Relaxed structures from a DFT study of these cases:
- atomic O on the Si-terminated NbSi2(10-12) surface; 1.0 O atoms/nm²
- subsurface interstitial O under the Si-terminated NbSi2(10-12) surface; 1.0 O atoms/nm²
- inward diffusion of O at the Si-terminated NbSi2(10-12) surface; 1.0 O atoms/nm²
- outward diffusion of O at the Si-terminated NbSi2(10-12) surface; 1.0 O atoms/nm²
- the transition state for diffusion of O into the Si-terminated NbSi2(10-12) surface; 1.0 O atoms/nm²

They can include metastable forms, forms that only their symmetry keeps from distorting, and reference structures, such as a clean host or a free molecule. Many lattices were held, and may come from another functional. Learned potentials proposed many of the starting structures, and made any amorphous part.

A slab (24 Nb, 1 O and 52 Si atoms), relaxed in rev-vdW-DF2 with the first 24 atoms held:
77
Lattice="9.6135 0 0 0 10.6258 0 0 0 23.9" pbc="T T F"
Si 1.15 6.619 5.537
Si 5.957 6.619 5.537
Si 3.553 10.208 5.5
Si 8.36 10.208 5.5
Si 2.403 2.51 5.987
Si 7.21 2.51 5.987
Si 3.657 5.579 6.362
Si 8.464 5.579 6.362
Nb 1.202 9.098 6.381
Nb 6.008 9.098 6.381
Nb 0 1.47 6.812
Nb 4.807 1.47 6.812
Nb 1.202 4.468 7.243
Nb 6.008 4.468 7.243
Si 3.657 7.987 7.262
Si 8.464 7.987 7.262
Si 2.403 0.43 7.637
Si 7.21 0.43 7.637
Si 3.553 3.358 8.124
Si 8.36 3.358 8.124
Si 1.15 6.947 8.087
Si 5.957 6.947 8.087
Si 0 9.874 8.573
Si 4.807 9.874 8.573
Si 1.258 2.308 8.924
Si 6.06 2.306 8.927
Nb 3.591 5.837 8.979
Nb 8.398 5.836 8.973
Nb 2.392 8.822 9.415
Nb 7.201 8.823 9.415
Nb 3.602 1.201 9.831
Nb 8.41 1.199 9.846
Si 1.244 4.72 9.823
Si 6.045 4.719 9.824
Si 4.796 7.798 10.22
Si 9.607 7.799 10.231
Si 1.144 0.094 10.7
Si 5.942 0.088 10.722
Si 3.556 3.695 10.692
Si 8.351 3.689 10.69
Si 2.365 6.627 11.156
Si 7.191 6.611 11.156
Nb 1.203 2.589 11.541
Nb 6.007 2.583 11.545
Si 3.648 9.688 11.561
Si 8.447 9.671 11.573
Nb 4.804 5.607 11.972
Nb 9.61 5.585 11.968
Si 3.669 1.472 12.433
Si 8.455 1.482 12.437
Nb 1.172 8.578 12.446
Nb 5.989 8.569 12.406
Si 7.184 4.55 12.797
Si 2.392 4.564 12.796
Si 1.168 0.44 13.233
Si 5.944 0.401 13.325
Si 8.331 7.448 13.295
Si 3.523 7.471 13.268
Si 0.018 3.382 13.746
Si 4.809 3.348 13.783
Nb 3.575 9.929 14.146
Nb 8.374 9.969 14.162
Si 1.178 6.446 14.275
Si 5.987 6.472 14.306
Nb 2.416 2.365 14.506
Nb 7.223 2.295 14.559
Nb 3.601 5.309 14.942
Nb 8.405 5.292 14.935
Si 5.993 8.96 15.024
Si 1.175 9.073 15.127
Si 4.842 1.367 15.325
Si 0.598 0.865 15.547
O 8.5 0.997 15.634
Si 1.164 4.397 15.706
Si 5.978 4.367 15.693
Si 3.819 7.749 15.662
Si 8.795 7.713 15.685

A slab (24 Nb, 1 O and 52 Si atoms), relaxed in rev-vdW-DF2 with the first 24 atoms held:
77
Lattice="9.6135 0 0 0 10.6258 0 0 0 23.9" pbc="T T F"
Si 1.15 6.619 5.537
Si 5.957 6.619 5.537
Si 3.553 10.208 5.5
Si 8.36 10.208 5.5
Si 2.403 2.51 5.987
Si 7.21 2.51 5.987
Si 3.657 5.579 6.362
Si 8.464 5.579 6.362
Nb 1.202 9.098 6.381
Nb 6.008 9.098 6.381
Nb 0 1.47 6.812
Nb 4.807 1.47 6.812
Nb 1.202 4.468 7.243
Nb 6.008 4.468 7.243
Si 3.657 7.987 7.262
Si 8.464 7.987 7.262
Si 2.403 0.43 7.637
Si 7.21 0.43 7.637
Si 3.553 3.358 8.124
Si 8.36 3.358 8.124
Si 1.15 6.947 8.087
Si 5.957 6.947 8.087
Si 0 9.874 8.573
Si 4.807 9.874 8.573
Si 1.253 2.301 8.922
Si 6.062 2.303 8.928
Nb 3.592 5.833 8.98
Nb 8.399 5.833 8.974
Nb 2.393 8.822 9.417
Nb 7.196 8.825 9.416
Nb 3.595 1.199 9.838
Nb 8.411 1.199 9.836
Si 1.244 4.71 9.824
Si 6.049 4.716 9.827
Si 4.794 7.8 10.222
Si 9.603 7.8 10.222
Si 1.137 0.083 10.728
Si 5.939 0.093 10.725
Si 3.554 3.69 10.697
Si 8.358 3.691 10.68
Si 7.185 6.621 11.148
Si 2.381 6.611 11.165
Nb 1.211 2.57 11.529
Nb 6.008 2.582 11.551
Si 3.647 9.686 11.572
Si 8.457 9.683 11.568
Nb 4.807 5.609 11.969
Nb 9.61 5.608 11.959
Si 3.655 1.474 12.441
Si 8.477 1.465 12.438
Nb 1.174 8.563 12.428
Nb 5.978 8.567 12.418
Si 2.378 4.553 12.808
Si 7.192 4.57 12.791
Si 6 0.396 13.321
Si 3.521 7.443 13.305
Si 8.334 7.466 13.267
Si 1.173 0.417 13.375
Si 9.584 3.391 13.663
Si 4.817 3.348 13.76
Nb 3.588 9.925 14.152
Nb 8.389 9.934 14.151
Si 1.167 6.442 14.284
Si 5.98 6.479 14.306
Nb 2.414 2.367 14.546
Nb 7.205 2.368 14.489
Nb 8.409 5.304 14.942
Nb 3.575 5.239 14.984
Si 1.224 8.936 15.043
Si 6 8.966 15.049
Si 4.889 1.302 15.291
Si 9.598 1.404 15.342
Si 5.986 4.398 15.695
Si 3.91 7.7 15.699
Si 8.634 7.754 15.663
Si 0.651 3.778 15.993
O 2.359 3.897 16.113

A slab (24 Nb, 1 O and 52 Si atoms), relaxed in rev-vdW-DF2 with the first 24 atoms held:
77
Lattice="9.6135 0 0 0 10.6258 0 0 0 23.9" pbc="T T F"
Si 1.15 6.619 5.537
Si 5.957 6.619 5.537
Si 3.553 10.208 5.5
Si 8.36 10.208 5.5
Si 2.403 2.51 5.987
Si 7.21 2.51 5.987
Si 3.657 5.579 6.362
Si 8.464 5.579 6.362
Nb 1.202 9.098 6.381
Nb 6.008 9.098 6.381
Nb 0 1.47 6.812
Nb 4.807 1.47 6.812
Nb 1.202 4.468 7.243
Nb 6.008 4.468 7.243
Si 3.657 7.987 7.262
Si 8.464 7.987 7.262
Si 2.403 0.43 7.637
Si 7.21 0.43 7.637
Si 3.553 3.358 8.124
Si 8.36 3.358 8.124
Si 1.15 6.947 8.087
Si 5.957 6.947 8.087
Si 0 9.874 8.573
Si 4.807 9.874 8.573
Si 1.252 2.308 8.931
Si 6.068 2.311 8.925
Nb 3.593 5.835 8.982
Nb 8.399 5.838 8.991
Nb 2.396 8.82 9.415
Nb 7.204 8.818 9.426
Nb 3.609 1.198 9.826
Nb 8.416 1.198 9.827
Si 1.23 4.73 9.834
Si 6.061 4.719 9.819
Si 4.805 7.806 10.231
Si 9.607 7.807 10.239
Si 1.144 0.105 10.709
Si 5.973 0.104 10.663
Si 3.538 3.68 10.682
Si 8.368 3.692 10.684
Si 2.377 6.61 11.171
Si 7.176 6.634 11.151
Nb 1.191 2.595 11.549
Nb 6.013 2.586 11.559
Si 3.663 9.699 11.552
Si 8.48 9.679 11.58
Nb 4.778 5.556 11.929
Nb 9.587 5.621 12.025
Si 3.652 1.482 12.424
Si 8.491 1.46 12.427
Nb 1.226 8.583 12.412
Nb 5.998 8.589 12.435
Si 7.229 4.513 12.821
Si 2.378 4.558 12.803
Si 5.912 0.471 13.131
Si 3.615 7.485 13.23
Si 1.204 0.412 13.298
Si 8.352 7.493 13.434
Si 4.818 3.327 13.784
Si 9.596 3.299 13.803
O 6.565 7.498 14.188
Nb 3.585 9.933 14.161
Nb 8.472 9.979 14.163
Si 5.863 5.98 14.3
Si 1.201 6.481 14.315
Nb 7.211 2.23 14.546
Nb 2.422 2.344 14.51
Nb 8.457 5.244 14.982
Nb 3.571 5.252 14.983
Si 1.228 8.981 15.062
Si 0.167 1.293 15.343
Si 6.065 10.042 15.255
Si 4.762 1.456 15.422
Si 3.481 7.712 15.626
Si 1.162 4.33 15.705
Si 8.993 7.649 15.809
Si 5.965 4.19 15.869

A slab (24 Nb, 1 O and 52 Si atoms), relaxed in rev-vdW-DF2 with the first 24 atoms held:
77
Lattice="9.6135 0 0 0 10.6258 0 0 0 23.9" pbc="T T F"
Si 1.15 6.619 5.537
Si 5.957 6.619 5.537
Si 3.553 10.208 5.5
Si 8.36 10.208 5.5
Si 2.403 2.51 5.987
Si 7.21 2.51 5.987
Si 3.657 5.579 6.362
Si 8.464 5.579 6.362
Nb 1.202 9.098 6.381
Nb 6.008 9.098 6.381
Nb 0 1.47 6.812
Nb 4.807 1.47 6.812
Nb 1.202 4.468 7.243
Nb 6.008 4.468 7.243
Si 3.657 7.987 7.262
Si 8.464 7.987 7.262
Si 2.403 0.43 7.637
Si 7.21 0.43 7.637
Si 3.553 3.358 8.124
Si 8.36 3.358 8.124
Si 1.15 6.947 8.087
Si 5.957 6.947 8.087
Si 0 9.874 8.573
Si 4.807 9.874 8.573
Si 1.258 2.302 8.933
Si 6.065 2.304 8.927
Nb 3.596 5.833 8.982
Nb 8.413 5.825 8.969
Nb 2.392 8.818 9.415
Nb 7.192 8.833 9.408
Nb 3.597 1.202 9.837
Nb 8.407 1.197 9.834
Si 1.246 4.714 9.833
Si 6.037 4.717 9.834
Si 4.797 7.817 10.232
Si 9.599 7.807 10.206
Si 1.141 0.096 10.722
Si 5.945 0.104 10.696
Si 3.56 3.701 10.711
Si 8.381 3.679 10.677
Si 2.382 6.61 11.149
Si 7.215 6.631 11.078
Si 8.452 9.7 11.548
Nb 1.208 2.584 11.562
Nb 6.004 2.582 11.551
Si 3.649 9.695 11.566
Nb 9.611 5.601 12
Nb 4.841 5.661 12.047
Si 3.664 1.483 12.444
Si 8.482 1.472 12.436
Nb 5.986 8.539 12.427
Nb 1.167 8.563 12.398
Si 7.281 4.446 12.778
Si 2.387 4.554 12.827
Si 5.97 0.428 13.247
Si 8.423 7.49 13.237
Si 1.161 0.384 13.346
Si 3.399 7.453 13.313
O 6.015 6.719 13.549
Si 9.611 3.316 13.805
Si 4.789 3.398 13.779
Nb 3.573 9.916 14.156
Nb 8.34 9.914 14.152
Si 1.152 6.518 14.384
Nb 2.398 2.323 14.526
Nb 7.206 2.322 14.518
Nb 3.546 5.299 15.015
Nb 8.389 5.294 14.971
Si 1.131 8.983 15.025
Si 5.936 9.282 15.133
Si 0.053 1.335 15.341
Si 4.858 1.313 15.298
Si 5.958 6.614 15.253
Si 1.135 4.384 15.706
Si 8.395 7.75 15.681
Si 3.775 7.766 15.728
Si 5.933 4.246 15.763

A slab (24 Nb, 1 O and 52 Si atoms), relaxed in rev-vdW-DF2 with the first 24 atoms held:
77
Lattice="9.6135 0 0 0 10.6258 0 0 0 23.9" pbc="T T F"
Si 1.15 6.619 5.537
Si 5.957 6.619 5.537
Si 3.553 10.208 5.5
Si 8.36 10.208 5.5
Si 2.403 2.51 5.987
Si 7.21 2.51 5.987
Si 3.657 5.579 6.362
Si 8.464 5.579 6.362
Nb 1.202 9.098 6.381
Nb 6.008 9.098 6.381
Nb 0 1.47 6.812
Nb 4.807 1.47 6.812
Nb 1.202 4.468 7.243
Nb 6.008 4.468 7.243
Si 3.657 7.987 7.262
Si 8.464 7.987 7.262
Si 2.403 0.43 7.637
Si 7.21 0.43 7.637
Si 3.553 3.358 8.124
Si 8.36 3.358 8.124
Si 1.15 6.947 8.087
Si 5.957 6.947 8.087
Si 0 9.874 8.573
Si 4.807 9.874 8.573
Si 1.255 2.307 8.922
Si 6.059 2.308 8.923
Nb 3.591 5.835 8.98
Nb 8.401 5.834 8.977
Nb 2.39 8.823 9.435
Nb 7.2 8.816 9.417
Nb 3.599 1.196 9.835
Nb 8.414 1.203 9.836
Si 1.25 4.717 9.82
Si 6.051 4.723 9.823
Si 4.8 7.795 10.234
Si 9.612 7.801 10.241
Si 5.941 0.095 10.698
Si 3.563 3.692 10.671
Si 8.346 3.69 10.67
Si 1.119 0.074 10.753
Si 2.377 6.641 11.165
Si 7.187 6.622 11.152
Nb 1.212 2.566 11.549
Nb 6.015 2.577 11.545
Si 8.453 9.694 11.542
Si 3.664 9.703 11.555
Nb 4.806 5.6 11.978
Nb 9.61 5.585 11.966
Si 8.438 1.446 12.439
Si 3.716 1.507 12.436
Nb 6.007 8.584 12.433
Nb 1.147 8.592 12.488
Si 7.179 4.545 12.795
Si 2.409 4.565 12.765
Si 5.917 0.444 13.3
Si 1.484 0.501 13.325
Si 8.328 7.398 13.31
Si 3.546 7.451 13.297
Si 9.59 3.381 13.596
Si 4.815 3.346 13.795
Nb 3.661 9.902 14.125
Nb 8.132 9.854 14.095
Si 1.138 6.389 14.215
Si 5.999 6.445 14.303
O 0.522 10.044 14.359
Nb 7.198 2.349 14.514
Nb 2.443 2.458 14.536
Nb 3.573 5.301 14.948
Nb 8.407 5.212 14.975
Si 5.982 8.907 15.122
Si 1.443 8.712 15.214
Si 4.858 1.314 15.333
Si 9.58 2.341 15.708
Si 5.928 4.395 15.715
Si 4.031 7.701 15.716
Si 8.78 7.651 15.724
Si 1.227 4.456 15.82

A slab (24 Nb, 1 O and 52 Si atoms), relaxed in rev-vdW-DF2 with the first 24 atoms held:
77
Lattice="9.6135 0 0 0 10.6258 0 0 0 23.9" pbc="T T F"
Si 1.15 6.619 5.537
Si 5.957 6.619 5.537
Si 3.553 10.208 5.5
Si 8.36 10.208 5.5
Si 2.403 2.51 5.987
Si 7.21 2.51 5.987
Si 3.657 5.579 6.362
Si 8.464 5.579 6.362
Nb 1.202 9.098 6.381
Nb 6.008 9.098 6.381
Nb 0 1.47 6.812
Nb 4.807 1.47 6.812
Nb 1.202 4.468 7.243
Nb 6.008 4.468 7.243
Si 3.657 7.987 7.262
Si 8.464 7.987 7.262
Si 2.403 0.43 7.637
Si 7.21 0.43 7.637
Si 3.553 3.358 8.124
Si 8.36 3.358 8.124
Si 1.15 6.947 8.087
Si 5.957 6.947 8.087
Si 0 9.874 8.573
Si 4.807 9.874 8.573
Si 1.258 2.305 8.903
Si 6.058 2.302 8.931
Nb 3.59 5.837 8.989
Nb 8.402 5.833 8.981
Nb 2.391 8.822 9.416
Nb 7.199 8.826 9.415
Nb 3.593 1.202 9.834
Nb 8.406 1.202 9.83
Si 1.24 4.711 9.827
Si 6.061 4.719 9.825
Si 4.801 7.808 10.218
Si 9.61 7.807 10.222
Si 1.135 0.093 10.702
Si 5.941 0.103 10.723
Si 3.563 3.703 10.701
Si 8.317 3.693 10.692
Si 2.373 6.642 11.159
Si 7.232 6.616 11.179
Nb 1.204 2.556 11.502
Nb 5.978 2.602 11.554
Si 3.648 9.708 11.559
Si 8.445 9.705 11.565
Nb 4.864 5.639 11.964
Nb 0.039 5.526 12.066
Si 3.655 1.491 12.449
Si 8.408 1.478 12.438
Nb 1.164 8.589 12.428
Nb 5.986 8.578 12.406
Si 2.517 4.701 12.783
Si 7.227 4.529 12.884
O 0.713 3.639 13.195
Si 1.158 0.437 13.294
Si 3.531 7.483 13.267
Si 8.33 7.461 13.313
Si 5.946 0.403 13.357
Si 4.785 3.387 13.783
Nb 8.364 9.937 14.139
Nb 3.55 9.956 14.143
Si 5.968 6.524 14.331
Si 1.135 6.539 14.35
Nb 7.162 2.343 14.537
Nb 2.348 2.429 14.478
Si 9.5 3.305 14.691
Nb 3.578 5.353 14.979
Si 5.991 8.991 15.029
Nb 8.33 5.443 15.104
Si 1.206 8.995 15.056
Si 4.765 1.416 15.305
Si 0.19 1.078 15.427
Si 5.923 4.418 15.709
Si 3.864 7.794 15.666
Si 8.72 7.852 15.729
Si 1.245 4.735 16.022

A slab (24 Nb, 1 O and 52 Si atoms), relaxed in rev-vdW-DF2 with the first 24 atoms held:
77
Lattice="9.6135 0 0 0 10.6258 0 0 0 23.9" pbc="T T F"
Si 1.15 6.619 5.537
Si 5.957 6.619 5.537
Si 3.553 10.208 5.5
Si 8.36 10.208 5.5
Si 2.403 2.51 5.987
Si 7.21 2.51 5.987
Si 3.657 5.579 6.362
Si 8.464 5.579 6.362
Nb 1.202 9.098 6.381
Nb 6.008 9.098 6.381
Nb 0 1.47 6.812
Nb 4.807 1.47 6.812
Nb 1.202 4.468 7.243
Nb 6.008 4.468 7.243
Si 3.657 7.987 7.262
Si 8.464 7.987 7.262
Si 2.403 0.43 7.637
Si 7.21 0.43 7.637
Si 3.553 3.358 8.124
Si 8.36 3.358 8.124
Si 1.15 6.947 8.087
Si 5.957 6.947 8.087
Si 0 9.874 8.573
Si 4.807 9.874 8.573
Si 1.272 2.34 8.927
Si 6.054 2.315 8.933
Nb 3.599 5.837 8.984
Nb 8.405 5.837 8.978
Nb 2.395 8.822 9.429
Nb 7.204 8.832 9.414
Nb 3.618 1.207 9.832
Nb 8.414 1.211 9.841
Si 1.258 4.728 9.838
Si 6.056 4.726 9.83
Si 4.804 7.808 10.229
Si 9.61 7.83 10.222
Si 1.181 0.165 10.508
Si 5.937 0.096 10.737
Si 3.551 3.695 10.696
Si 8.378 3.706 10.691
Si 2.391 6.642 11.166
Si 7.199 6.625 11.161
Nb 1.226 2.569 11.589
Nb 6.012 2.586 11.559
Si 3.679 9.697 11.594
Si 8.394 9.674 11.605
Nb 0.017 5.623 11.976
Nb 4.813 5.61 11.979
O 1.153 0.374 12.249
Si 8.353 1.513 12.407
Nb 1.183 8.607 12.424
Nb 5.999 8.577 12.422
Si 3.695 1.499 12.483
Si 2.409 4.556 12.798
Si 7.205 4.569 12.8
Si 3.545 7.459 13.301
Si 8.336 7.456 13.299
Si 6.005 0.39 13.382
Si 0.043 3.351 13.789
Si 4.833 3.355 13.802
Si 1.292 0.25 13.981
Nb 3.66 9.904 14.215
Nb 8.382 9.918 14.198
Si 1.209 6.44 14.259
Si 6.001 6.466 14.312
Nb 7.222 2.372 14.513
Nb 2.462 2.408 14.622
Nb 8.429 5.306 14.943
Nb 3.617 5.301 14.953
Si 1.269 8.75 15.129
Si 6.046 8.896 15.064
Si 4.896 1.371 15.336
Si 9.567 1.492 15.408
Si 1.166 4.419 15.728
Si 6 4.397 15.707
Si 3.935 7.705 15.726
Si 8.636 7.734 15.712

A slab (24 Nb, 1 O and 52 Si atoms), relaxed in rev-vdW-DF2 with the first 24 atoms held:
77
Lattice="9.6135 0 0 0 10.6258 0 0 0 23.9" pbc="T T F"
Si 1.15 6.619 5.537
Si 5.957 6.619 5.537
Si 3.553 10.208 5.5
Si 8.36 10.208 5.5
Si 2.403 2.51 5.987
Si 7.21 2.51 5.987
Si 3.657 5.579 6.362
Si 8.464 5.579 6.362
Nb 1.202 9.098 6.381
Nb 6.008 9.098 6.381
Nb 0 1.47 6.812
Nb 4.807 1.47 6.812
Nb 1.202 4.468 7.243
Nb 6.008 4.468 7.243
Si 3.657 7.987 7.262
Si 8.464 7.987 7.262
Si 2.403 0.43 7.637
Si 7.21 0.43 7.637
Si 3.553 3.358 8.124
Si 8.36 3.358 8.124
Si 1.15 6.947 8.087
Si 5.957 6.947 8.087
Si 0 9.874 8.573
Si 4.807 9.874 8.573
Si 1.277 2.289 8.931
Si 6.082 2.311 8.954
Nb 3.6 5.838 8.99
Nb 8.405 5.832 8.988
Nb 2.388 8.821 9.417
Nb 7.193 8.826 9.421
Nb 8.409 1.17 9.844
Si 1.298 4.735 9.846
Si 5.992 4.754 9.815
Nb 3.605 1.204 9.853
Si 4.789 7.824 10.232
Si 9.6 7.802 10.227
Si 8.682 3.625 10.474
Si 1.13 0.08 10.743
Si 5.941 0.113 10.745
Si 3.577 3.693 10.727
Si 7.162 6.693 11.126
Si 2.367 6.611 11.176
Nb 1.248 2.563 11.589
Nb 6.049 2.616 11.598
Si 3.636 9.691 11.573
Si 8.454 9.676 11.585
O 7.83 4.079 11.871
Nb 4.792 5.637 12.005
Nb 9.598 5.577 12.022
Nb 1.154 8.546 12.428
Nb 5.966 8.589 12.448
Si 8.491 1.447 12.502
Si 3.7 1.49 12.462
Si 2.388 4.557 12.837
Si 6.886 4.619 13.2
Si 8.29 7.425 13.316
Si 3.511 7.48 13.312
Si 1.174 0.382 13.371
Si 5.984 0.418 13.357
Si 4.789 3.304 13.894
Si 9.612 3.327 13.882
Nb 3.573 9.94 14.156
Nb 8.38 9.916 14.17
Si 1.167 6.475 14.333
Nb 2.407 2.328 14.543
Si 5.935 6.588 14.462
Nb 7.206 2.298 14.641
Nb 3.597 5.32 14.983
Si 1.204 8.965 15.05
Nb 8.413 5.32 15.068
Si 5.98 9.051 15.093
Si 0.065 1.316 15.359
Si 4.873 1.27 15.379
Si 1.205 4.401 15.742
Si 3.852 7.765 15.719
Si 8.707 7.759 15.701
Si 5.954 4.403 15.808

A slab (24 Nb, 1 O and 52 Si atoms), relaxed in rev-vdW-DF2 with the first 24 atoms held:
77
Lattice="9.6135 0 0 0 10.6258 0 0 0 23.9" pbc="T T F"
Si 1.15 6.619 5.537
Si 5.957 6.619 5.537
Si 3.553 10.208 5.5
Si 8.36 10.208 5.5
Si 2.403 2.51 5.987
Si 7.21 2.51 5.987
Si 3.657 5.579 6.362
Si 8.464 5.579 6.362
Nb 1.202 9.098 6.381
Nb 6.008 9.098 6.381
Nb 0 1.47 6.812
Nb 4.807 1.47 6.812
Nb 1.202 4.468 7.243
Nb 6.008 4.468 7.243
Si 3.657 7.987 7.262
Si 8.464 7.987 7.262
Si 2.403 0.43 7.637
Si 7.21 0.43 7.637
Si 3.553 3.358 8.124
Si 8.36 3.358 8.124
Si 1.15 6.947 8.087
Si 5.957 6.947 8.087
Si 0 9.874 8.573
Si 4.807 9.874 8.573
Si 1.252 2.307 8.932
Si 6.062 2.308 8.925
Nb 3.592 5.837 8.983
Nb 8.397 5.839 8.993
Nb 2.4 8.819 9.424
Nb 7.202 8.818 9.424
Nb 3.605 1.193 9.834
Nb 8.411 1.196 9.833
Si 1.232 4.727 9.823
Si 6.059 4.717 9.815
Si 4.818 7.81 10.248
Si 9.607 7.81 10.238
Si 1.151 0.112 10.705
Si 5.968 0.086 10.681
Si 3.529 3.674 10.677
Si 8.354 3.688 10.668
Si 2.363 6.618 11.156
Si 7.174 6.651 11.166
Nb 1.176 2.605 11.554
Nb 5.994 2.579 11.555
Si 3.672 9.697 11.568
Si 8.481 9.698 11.563
Nb 4.768 5.569 11.91
Nb 9.577 5.61 11.996
Si 3.642 1.482 12.433
Si 8.489 1.466 12.439
Nb 1.235 8.597 12.414
Nb 6.022 8.58 12.488
Si 7.209 4.498 12.785
Si 2.369 4.557 12.793
Si 5.922 0.476 13.147
Si 3.59 7.481 13.239
Si 1.189 0.437 13.282
Si 8.431 7.539 13.33
Si 4.793 3.317 13.781
Si 9.552 3.348 13.799
Si 5.755 5.966 14.224
Si 1.214 6.503 14.239
Nb 3.591 9.922 14.183
Nb 8.451 9.974 14.15
O 6.81 7.251 14.362
Nb 2.392 2.367 14.512
Nb 7.196 2.257 14.553
Nb 8.362 5.369 14.936
Nb 3.52 5.241 14.997
Si 1.256 9.169 15.105
Si 6.055 9.96 15.233
Si 0.134 1.302 15.338
Si 4.765 1.432 15.412
Si 3.599 7.709 15.636
Si 1.08 4.374 15.695
Si 5.93 4.186 15.843
Si 9.202 7.694 15.79

A slab (24 Nb, 1 O and 52 Si atoms), relaxed in rev-vdW-DF2 with the first 24 atoms held:
77
Lattice="9.6135 0 0 0 10.6258 0 0 0 23.9" pbc="T T F"
Si 1.15 6.619 5.537
Si 5.957 6.619 5.537
Si 3.553 10.208 5.5
Si 8.36 10.208 5.5
Si 2.403 2.51 5.987
Si 7.21 2.51 5.987
Si 3.657 5.579 6.362
Si 8.464 5.579 6.362
Nb 1.202 9.098 6.381
Nb 6.008 9.098 6.381
Nb 0 1.47 6.812
Nb 4.807 1.47 6.812
Nb 1.202 4.468 7.243
Nb 6.008 4.468 7.243
Si 3.657 7.987 7.262
Si 8.464 7.987 7.262
Si 2.403 0.43 7.637
Si 7.21 0.43 7.637
Si 3.553 3.358 8.124
Si 8.36 3.358 8.124
Si 1.15 6.947 8.087
Si 5.957 6.947 8.087
Si 0 9.874 8.573
Si 4.807 9.874 8.573
Si 1.252 2.302 8.929
Si 6.057 2.305 8.927
Nb 3.594 5.841 8.981
Nb 8.399 5.839 8.981
Nb 2.397 8.818 9.42
Nb 7.21 8.819 9.425
Nb 3.609 1.195 9.827
Nb 8.401 1.186 9.84
Si 1.245 4.725 9.814
Si 6.055 4.722 9.817
Si 4.808 7.811 10.245
Si 0.004 7.812 10.258
Si 1.149 0.095 10.708
Si 5.957 0.084 10.706
Si 3.543 3.686 10.662
Si 8.347 3.682 10.665
Si 2.356 6.648 11.151
Si 7.181 6.635 11.169
Nb 1.179 2.601 11.548
Nb 5.994 2.588 11.547
Si 3.663 9.706 11.548
Si 8.46 9.683 11.592
Nb 9.584 5.593 11.94
Nb 4.794 5.579 11.955
Si 3.675 1.488 12.424
Si 8.449 1.493 12.431
Nb 5.993 8.571 12.499
Nb 1.214 8.604 12.554
Si 2.412 4.528 12.79
Si 7.196 4.534 12.778
Si 1.115 0.517 13.209
Si 5.989 0.451 13.235
Si 3.596 7.446 13.245
Si 8.359 7.446 13.339
Si 9.604 3.308 13.789
Si 4.774 3.352 13.795
Nb 3.518 9.949 14.096
Si 1.102 6.21 14.158
Si 6.022 6.381 14.209
Nb 8.423 9.916 14.188
Nb 2.407 2.31 14.507
Nb 7.189 2.343 14.511
O 1.638 9.196 14.741
Nb 8.369 5.222 14.959
Nb 3.562 5.353 14.961
Si 5.988 9.442 15.181
Si 4.883 1.231 15.318
Si 0.027 1.352 15.305
Si 4.354 7.749 15.611
Si 1.135 4.264 15.739
Si 5.925 4.36 15.709
Si 8.61 7.648 15.763
Si 1.491 7.888 15.813

A slab (24 Nb, 1 O and 52 Si atoms), relaxed in rev-vdW-DF2 with the first 24 atoms held:
77
Lattice="9.6135 0 0 0 10.6258 0 0 0 23.9" pbc="T T F"
Si 1.15 6.619 5.537
Si 5.957 6.619 5.537
Si 3.553 10.208 5.5
Si 8.36 10.208 5.5
Si 2.403 2.51 5.987
Si 7.21 2.51 5.987
Si 3.657 5.579 6.362
Si 8.464 5.579 6.362
Nb 1.202 9.098 6.381
Nb 6.008 9.098 6.381
Nb 0 1.47 6.812
Nb 4.807 1.47 6.812
Nb 1.202 4.468 7.243
Nb 6.008 4.468 7.243
Si 3.657 7.987 7.262
Si 8.464 7.987 7.262
Si 2.403 0.43 7.637
Si 7.21 0.43 7.637
Si 3.553 3.358 8.124
Si 8.36 3.358 8.124
Si 1.15 6.947 8.087
Si 5.957 6.947 8.087
Si 0 9.874 8.573
Si 4.807 9.874 8.573
Si 1.246 2.299 8.939
Si 6.056 2.306 8.931
Nb 3.599 5.839 8.982
Nb 8.405 5.833 8.975
Nb 2.392 8.827 9.416
Nb 7.198 8.825 9.411
Nb 3.6 1.199 9.832
Nb 8.409 1.198 9.831
Si 1.255 4.707 9.82
Si 6.063 4.723 9.824
Si 4.805 7.81 10.243
Si 9.606 7.809 10.238
Si 1.133 0.082 10.748
Si 5.952 0.099 10.706
Si 3.562 3.684 10.68
Si 8.353 3.679 10.668
Si 2.373 6.633 11.142
Si 7.184 6.638 11.143
Nb 1.213 2.576 11.574
Nb 6.001 2.596 11.555
Si 3.655 9.706 11.555
Si 8.454 9.701 11.553
Nb 9.6 5.584 11.934
Nb 4.798 5.594 11.962
Si 3.655 1.48 12.439
Si 8.481 1.473 12.444
Nb 1.159 8.559 12.443
Nb 5.998 8.585 12.483
Si 2.416 4.541 12.806
Si 7.208 4.533 12.787
Si 5.961 0.455 13.244
Si 8.335 7.449 13.283
Si 3.538 7.474 13.259
Si 1.187 0.347 13.391
Si 9.6 3.326 13.798
Si 4.789 3.367 13.82
Si 1.178 6.346 14.102
Nb 3.588 9.94 14.144
Nb 8.375 9.945 14.121
Si 6.085 6.379 14.151
Nb 2.397 2.35 14.51
Nb 7.199 2.344 14.508
Nb 8.431 5.298 14.912
Nb 3.577 5.398 14.987
Si 6.036 9.4 15.194
Si 0.041 1.33 15.307
Si 4.896 1.252 15.324
Si 9.245 7.816 15.548
Si 4.415 7.779 15.612
Si 1.149 4.334 15.73
Si 5.995 4.425 15.698
O 2.949 8.769 15.96
Si 1.951 7.356 16.197
